Relaxed structures from a DFT study of the midpoint of the slip by 1/6[11-2] on (111) in a random fcc Au0.917In0.083 alloy

They can include metastable forms and reference structures, such as a clean host or a free molecule. Learned potentials proposed many of the starting structures, and made any amorphous part.

The alloy (Au66In6), relaxed in r2SCAN with the slip held at 50% of its length:
72
Lattice="8.7952 -5.0779 0 0 10.1558 0 -0.7329 0.4232 14.4549" pbc="T T T"
In 8.037 3.925 1.176
Au 2.223 -1.253 1.33
Au 0.761 1.277 1.342
Au 3.688 1.288 1.331
Au 6.622 1.342 1.31
Au 5.088 3.863 1.338
Au 0.749 6.369 1.342
Au 6.546 -3.742 1.374
Au 5.14 -1.21 1.357
Au 8.071 -1.247 1.361
Au 2.197 3.81 1.365
Au 3.646 6.382 1.369
Au 8.07 -2.973 3.739
Au 3.667 -0.419 3.736
Au 2.198 2.107 3.741
Au 5.118 2.117 3.716
In 8.066 2.11 3.706
Au 6.602 4.643 3.708
Au 2.209 7.193 3.748
Au 0.725 9.711 3.719
Au 5.125 -2.948 3.765
Au 6.607 -0.411 3.762
Au 0.732 4.654 3.775
Au 3.654 4.658 3.757
Au 6.587 -2.168 6.136
Au 2.19 0.394 6.11
Au 5.12 0.397 6.134
Au 0.75 2.909 6.14
Au 3.677 2.934 6.123
Au 6.608 2.914 6.118
Au 5.139 5.456 6.116
Au 8.057 5.467 6.127
Au 0.719 7.994 6.13
Au 3.652 8.018 6.133
In 8.078 0.317 6.242
Au 2.216 5.467 6.161
In 5.115 -1.295 8.538
Au 0.741 1.228 8.508
Au 3.657 1.251 8.514
Au 6.572 1.274 8.542
Au 2.209 3.782 8.537
Au 5.12 3.799 8.516
Au 8.056 3.795 8.522
Au 3.678 6.326 8.525
Au 6.596 6.316 8.522
Au 2.199 8.866 8.512
Au 8.066 -1.319 8.571
Au 0.744 6.342 8.56
Au 5.134 -2.963 10.935
Au 8.072 -2.958 10.923
Au 3.654 -0.423 10.924
Au 6.582 -0.404 10.939
Au 2.198 2.111 10.913
Au 5.102 2.13 10.914
Au 8.063 2.118 10.92
Au 6.593 4.647 10.891
Au 3.666 4.661 10.936
Au 2.208 7.195 10.942
Au 0.75 9.716 10.886
In 0.75 4.674 10.956
Au 8.109 -4.622 13.237
Au 3.643 -2.091 13.349
Au 2.208 0.443 13.317
Au 5.101 0.449 13.321
Au 8.041 0.439 13.344
Au 0.761 2.981 13.337
Au 3.668 2.993 13.33
Au 6.587 2.974 13.263
Au 5.132 5.535 13.323
Au 0.731 8.058 13.318
In 6.587 -2.093 13.366
Au 2.196 5.525 13.366

The alloy (Au66In6), relaxed in r2SCAN with the slip held at 50% of its length:
72
Lattice="8.7952 -5.0779 0 0 10.1558 0 0 -0.8463 14.4531" pbc="T T T"
Au 4.377 0.877 1.25
Au 7.306 0.894 1.191
Au 1.49 5.951 1.19
In 0.003 8.529 1.241
Au 7.324 -4.186 1.292
Au 2.932 -1.658 1.257
Au 5.854 -1.642 1.271
Au 1.473 0.896 1.286
Au 0.001 3.423 1.263
Au 2.941 3.419 1.267
Au 5.858 3.418 1.253
Au 4.413 5.958 1.268
In 8.794 0.857 3.603
Au 4.397 -1.704 3.724
Au 7.338 -1.704 3.75
Au 2.957 0.848 3.737
Au 5.869 0.84 3.689
Au 4.396 3.381 3.723
Au 7.322 3.405 3.73
Au 2.916 5.904 3.695
Au 5.846 5.926 3.744
Au 1.477 8.483 3.733
Au 0.004 0.843 3.756
Au 1.461 3.362 3.75
Au 7.306 -3.438 6.141
Au 2.932 -0.875 6.125
Au 5.853 -0.875 6.118
Au 1.493 1.638 6.144
Au 7.354 1.642 6.09
Au 4.425 1.667 6.115
Au 2.946 4.193 6.13
Au 5.863 4.188 6.123
Au 1.446 6.721 6.091
Au 4.365 6.744 6.109
Au 0.001 9.28 6.143
In 0.015 4.136 6.193
In 5.839 -2.562 8.524
Au 1.475 -0.039 8.525
Au 4.395 -0.016 8.512
Au 7.312 0.002 8.515
Au 2.951 2.512 8.521
Au 5.865 2.524 8.51
Au 8.792 2.523 8.515
Au 7.328 5.049 8.526
Au 1.471 5.07 8.525
Au 4.403 5.062 8.504
Au 2.919 7.595 8.514
Au 0.004 2.49 8.55
Au 4.376 -1.685 10.909
Au 7.319 -1.678 10.911
Au 0.009 0.838 10.94
Au 2.93 0.849 10.918
Au 8.793 0.85 10.907
Au 5.845 0.86 10.907
In 1.488 3.394 10.91
Au 4.413 3.389 10.907
Au 7.334 3.379 10.897
Au 2.937 5.925 10.917
Au 5.866 5.923 10.924
Au 1.462 8.461 10.909
In 7.308 -3.359 13.343
Au 2.923 -0.816 13.307
Au 5.837 -0.826 13.287
Au 1.484 1.721 13.327
Au 4.409 1.711 13.315
Au 7.327 1.716 13.275
Au 0.005 4.239 13.287
Au 2.964 4.248 13.303
Au 5.867 4.251 13.309
Au 8.792 4.26 13.314
Au 1.464 6.806 13.29
Au 4.382 6.798 13.314

The alloy (Au66In6), relaxed in r2SCAN with the slip held at 50% of its length:
72
Lattice="8.7952 -5.0779 0 0 10.1558 0 0.7329 0.4232 14.4556" pbc="T T T"
In 8.799 3.486 1.117
Au 5.857 -1.67 1.234
Au 1.483 0.89 1.242
Au 4.384 0.869 1.22
Au 7.32 0.9 1.241
Au 5.849 3.41 1.229
Au 2.94 8.491 1.211
Au 8.809 -1.652 1.266
Au 2.928 3.428 1.268
Au 4.402 5.944 1.256
Au 1.464 5.977 1.253
Au 7.327 5.962 1.256
Au 8.821 -3.372 3.645
Au 7.287 -0.876 3.625
Au 4.378 -0.848 3.621
Au 2.921 1.729 3.631
Au 5.803 1.668 3.626
In 8.745 1.654 3.633
Au 4.428 4.24 3.641
Au 7.366 4.191 3.625
Au 2.971 6.787 3.642
Au 1.478 9.305 3.61
Au 1.471 4.291 3.703
Au 5.902 6.75 3.651
Au 8.03 -2.157 6.106
Au 5.102 -2.145 6.078
Au 0.717 0.382 6.091
Au 3.643 0.407 6.077
Au 6.581 0.384 6.102
Au 2.194 2.908 6.114
Au 5.129 2.926 6.101
Au 8.085 2.884 6.099
Au 6.606 5.436 6.089
Au 3.7 5.471 6.113
Au 2.21 8.027 6.111
In 0.797 5.421 6.246
Au 8.063 -3.847 8.496
Au 3.671 -1.276 8.502
In 6.571 -1.298 8.501
Au 2.201 1.232 8.489
Au 5.114 1.259 8.501
Au 8.033 1.264 8.523
Au 3.673 3.788 8.51
Au 6.59 3.789 8.494
Au 2.227 6.348 8.54
Au 5.152 6.327 8.497
Au 0.732 8.87 8.499
Au 0.726 3.754 8.552
Au 6.609 -2.97 10.907
Au 2.2 -0.428 10.877
Au 5.114 -0.413 10.902
Au 8.049 -0.401 10.919
Au 0.743 2.112 10.905
Au 3.654 2.125 10.903
Au 6.569 2.128 10.903
Au 8.06 4.635 10.868
In 2.222 4.67 10.925
Au 5.139 4.654 10.907
Au 0.729 7.196 10.897
Au 3.684 7.196 10.914
Au 0.727 0.462 13.239
Au 5.132 -2.098 13.299
In 8.057 -2.085 13.323
Au 6.584 0.446 13.298
Au 3.658 0.452 13.281
Au 2.209 2.996 13.326
Au 5.128 2.98 13.31
Au 8.047 2.973 13.263
Au 0.74 5.525 13.315
Au 3.681 5.521 13.328
Au 6.596 5.513 13.295
Au 2.206 8.062 13.267

The alloy (Au66In6), relaxed in r2SCAN with the slip held at 50% of its length:
72
Lattice="8.7952 -5.0779 0 0 10.1558 0 -0.7329 0.4232 14.4529" pbc="T T T"
In 0 8.56 1.099
Au 7.317 -4.184 1.242
Au 2.944 -1.67 1.206
Au 1.482 0.884 1.241
Au 4.403 0.867 1.216
Au 7.333 0.908 1.238
Au 2.93 3.416 1.245
Au 5.85 3.415 1.201
Au 1.457 5.964 1.235
Au 4.39 5.95 1.238
Au 5.863 -1.653 1.253
Au 0.004 3.423 1.254
Au 5.871 -3.378 3.63
Au 4.385 -0.846 3.617
Au 0.001 1.695 3.631
Au 2.936 1.685 3.606
Au 5.838 1.692 3.615
Au 4.415 4.232 3.607
Au 7.335 4.221 3.595
In -0.006 6.759 3.639
Au 2.946 6.768 3.616
Au 1.452 9.289 3.597
Au 7.336 -0.834 3.651
Au 1.471 4.236 3.663
Au 7.332 -2.576 6.034
Au 2.898 -0.041 6.003
Au 5.848 -0.026 6.017
Au 1.505 2.474 6.009
Au 4.401 2.508 6.013
Au 7.315 2.508 6.013
Au 2.978 5.035 6.016
Au 5.869 5.061 6.012
Au 1.446 7.556 6.026
Au 4.387 7.6 6.004
Au -0.019 10.124 6.018
In 0.04 4.954 6.167
In 5.098 -1.291 8.478
Au 0.747 1.243 8.473
Au 3.653 1.254 8.479
Au 6.568 1.26 8.489
Au 2.227 3.782 8.487
Au 5.146 3.785 8.475
Au 8.063 3.79 8.481
Au 3.688 6.323 8.475
Au 6.611 6.309 8.494
Au 0.731 6.35 8.525
Au 2.183 8.873 8.487
Au 8.038 -1.312 8.565
Au 5.139 -2.965 10.892
Au 8.067 -2.968 10.903
Au 3.647 -0.413 10.878
Au 6.582 -0.406 10.915
Au 2.187 2.126 10.897
Au 5.108 2.118 10.883
Au 8.058 2.119 10.884
Au 6.592 4.636 10.869
In 0.767 4.675 10.899
Au 3.679 4.652 10.891
Au 2.22 7.199 10.895
Au 0.728 9.733 10.875
Au 8.063 -4.612 13.239
Au 6.583 2.968 13.245
Au 3.669 -2.092 13.286
In 6.582 -2.085 13.322
Au 5.119 0.441 13.288
Au 8.066 0.444 13.295
Au 2.197 0.451 13.278
Au 0.739 2.997 13.313
Au 3.663 2.975 13.291
Au 2.211 5.523 13.305
Au 5.125 5.52 13.28
Au 0.748 8.061 13.255

The alloy (Au66In6), relaxed in r2SCAN with the slip held at 50% of its length:
72
Lattice="8.7952 -5.0779 0 0 10.1558 0 0 -0.8463 14.4632" pbc="T T T"
In 0.001 8.574 1.078
Au 7.316 -4.186 1.214
Au 2.946 -1.665 1.203
Au 5.87 -1.656 1.235
Au 1.487 0.883 1.218
Au 4.401 0.868 1.219
Au 7.332 0.906 1.23
Au 0.006 3.412 1.228
Au 2.924 3.412 1.228
Au 5.844 3.423 1.19
Au 4.391 5.944 1.226
Au 1.455 5.968 1.221
Au 5.875 -3.387 3.605
Au 1.464 -0.87 3.588
Au 4.401 -0.842 3.61
Au 7.331 -0.831 3.643
Au 0.003 1.689 3.603
Au 2.924 1.697 3.604
Au 5.836 1.695 3.607
Au 1.462 4.244 3.64
Au 4.396 4.233 3.6
Au 7.335 4.205 3.58
In 0.001 6.76 3.619
Au 2.953 6.773 3.6
Au 4.394 -2.562 5.986
Au 7.316 -2.589 6.001
Au 0.003 -0.037 5.979
Au 2.93 -0.028 5.977
Au 5.853 -0.028 6.033
Au 1.478 2.488 6.004
Au 4.397 2.524 5.988
Au 7.339 2.488 6.005
Au 2.945 5.046 6.011
Au 5.866 5.039 5.969
Au 1.467 7.566 6.008
In 0.012 4.958 6.159
Au 7.312 -4.294 8.37
Au 2.953 -1.71 8.399
In 5.855 -1.707 8.432
Au 1.489 0.781 8.372
Au 4.396 0.856 8.397
Au 7.318 0.875 8.449
Au 2.922 3.368 8.412
Au 5.839 3.382 8.384
Au 1.472 5.934 8.441
Au 4.398 5.91 8.385
Au 0.007 8.456 8.397
Au 8.791 -1.797 8.476
Au 0.001 0.852 10.827
Au 7.323 3.374 10.838
Au 4.39 -1.702 10.889
Au 7.311 -1.646 10.904
Au 2.921 0.829 10.874
Au 5.829 0.865 10.898
In 1.493 3.404 10.896
Au 4.398 3.378 10.874
Au 0.007 5.943 10.898
Au 2.957 5.921 10.893
Au 5.874 5.908 10.868
Au 1.473 8.457 10.857
Au 8.793 4.288 13.204
In 7.318 -3.356 13.284
Au 2.934 -0.826 13.279
Au 5.855 -0.828 13.3
Au 1.473 1.722 13.277
Au 4.388 1.703 13.296
Au 7.311 1.709 13.255
Au 2.945 4.25 13.308
Au 5.856 4.249 13.258
Au 0.005 4.254 13.298
Au 1.483 6.797 13.259
Au 4.404 6.786 13.298

The alloy (Au66In6), relaxed in r2SCAN with the slip held at 50% of its length:
72
Lattice="8.7952 -5.0779 0 0 10.1558 0 0.7329 0.4232 14.4516" pbc="T T T"
In 8.788 3.489 1.053
Au 5.859 -1.664 1.233
Au 8.796 -1.658 1.21
Au 1.488 0.896 1.219
Au 4.402 0.871 1.216
Au 7.332 0.898 1.205
Au 2.935 3.422 1.229
Au 5.855 3.412 1.205
Au 4.394 5.942 1.22
Au 1.456 5.968 1.189
Au 7.316 5.965 1.235
Au 2.941 8.495 1.196
Au 8.8 -3.383 3.607
Au 4.39 -0.845 3.603
Au 7.336 -0.84 3.624
Au 2.93 1.695 3.607
Au 5.845 1.69 3.599
In 8.795 1.688 3.584
Au 1.466 4.239 3.626
Au 4.402 4.229 3.603
Au 7.344 4.215 3.59
Au 2.942 6.765 3.586
Au 5.865 6.77 3.613
Au 1.455 9.297 3.569
Au 7.31 -2.589 6.003
Au 2.921 -0.023 5.976
Au 5.846 -0.031 6.001
Au 1.481 2.491 6
Au 4.409 2.509 5.99
Au 7.346 2.484 5.993
Au 2.956 5.043 6.001
Au 5.873 5.03 5.973
Au 8.798 5.047 5.989
Au 1.46 7.578 5.981
Au 4.382 7.592 5.982
In 8.808 -0.111 6.102
In 5.839 -1.717 8.415
Au 8.795 -1.737 8.439
Au 1.47 0.816 8.374
Au 4.393 0.834 8.398
Au 7.306 0.843 8.411
Au 2.948 3.355 8.388
Au 5.86 3.361 8.379
Au 8.792 3.372 8.382
Au 1.486 5.923 8.399
Au 4.41 5.896 8.373
Au 7.32 5.885 8.372
Au 2.928 8.457 8.373
Au 8.761 -3.388 10.783
Au 4.372 -0.828 10.803
Au 7.323 -0.835 10.821
Au 2.918 1.701 10.797
Au 5.863 1.703 10.819
Au 8.811 1.692 10.777
In 1.512 4.245 10.788
Au 4.426 4.223 10.795
Au 7.332 4.217 10.764
Au 2.951 6.781 10.784
Au 5.84 6.756 10.787
Au 1.458 9.316 10.757
Au 0.747 0.488 13.204
Au 8.029 2.953 13.214
Au 0.745 5.524 13.244
Au 2.204 8.083 13.215
Au 5.112 -2.11 13.264
In 8.039 -2.102 13.295
Au 6.573 0.418 13.276
Au 3.667 0.462 13.264
Au 2.225 3.021 13.276
Au 5.13 2.976 13.281
Au 3.693 5.534 13.271
Au 6.599 5.501 13.252
